Relaxed crystal structures

Mg2TiO4 (P4122), relaxed in r2SCAN+rVV10:
{"group": "P4_122", "cell": {"a": 5.965, "c": 8.375}, "sites": [["Mg", "4c", 0.252, 0.252, 0.375], ["Mg", "4a", 0, 0.2482, 0], ["Ti", "4b", 0.5, 0.2365, 0], ["O", "8d", 0.9738, 0.7376, 0.2524], ["O", "8d", 0.517, 0.2606, 0.2337]]}

Ba2TiO4 (Cmcm), relaxed in r2SCAN+rVV10:
{"group": "Cmcm", "cell": {"a": 5.652, "b": 5.657, "c": 13.27}, "sites": [["Ba", "8f", 0, 0.2488, 0.6048], ["Ti", "4c", 0, 0.2585, 0.25], ["O", "8g", 0.2522, 0.9936, 0.25], ["O", "8f", 0, 0.244, 0.3985]]}

Ra2TiO4 (Cmcm), relaxed in r2SCAN+rVV10:
{"group": "Cmcm", "cell": {"a": 5.767, "b": 5.792, "c": 13.644}, "sites": [["Ra", "8f", 0, 0.249, 0.6049], ["Ti", "4c", 0, 0.2659, 0.25], ["O", "8g", 0.2564, 0.9845, 0.25], ["O", "8f", 0, 0.2356, 0.3931]]}

Pb2O(CO3) (C2/m), relaxed in r2SCAN+rVV10:
{"group": "C2/m", "cell": {"a": 12.628, "b": 5.856, "c": 7.018, "beta": 125.09}, "sites": [["Pb", "4i", 0.1669, 0, 0.1087], ["Pb", "4i", 0.5598, 0, 0.3029], ["C", "4i", 0.1552, 0, 0.6853], ["O", "4i", 0.2006, 0, 0.5615], ["O", "8j", 0.1342, 0.1887, 0.7542], ["O", "4g", 0, 0.2635, 0]]}

Pb2O(SeO3) (C2/m), relaxed in r2SCAN+rVV10:
{"group": "C2/m", "cell": {"a": 13.707, "b": 5.743, "c": 7.118, "beta": 118.51}, "sites": [["Pb", "4i", 0.1557, 0, 0.1053], ["Pb", "4i", 0.527, 0, 0.2653], ["Se", "4i", 0.1462, 0, 0.6373], ["O", "4i", 0.2813, 0, 0.7039], ["O", "8j", 0.1362, 0.2234, 0.7859], ["O", "4g", 0, 0.2498, 0]]}

MoO3·H2O (P21/c), relaxed in r2SCAN+rVV10:
{"group": "P2_1/n", "cell": {"a": 5.359, "b": 10.66, "c": 5.007, "beta": 90.9}, "sites": [["Mo", "4e", 0.2117, 0.2163, -0.004], ["O", "4e", 0.4698, 0.2027, 0.2254], ["O", "4e", -0.0391, 0.2106, 0.2251], ["O", "4e", 0.1932, 0.0721, 0.8439], ["O", "4e", 0.2213, 0.4253, 0.0971], ["H", "4e", 0.3701, 0.4476, 0.2014], ["H", "4e", 0.2212, 0.478, 0.9365]]}
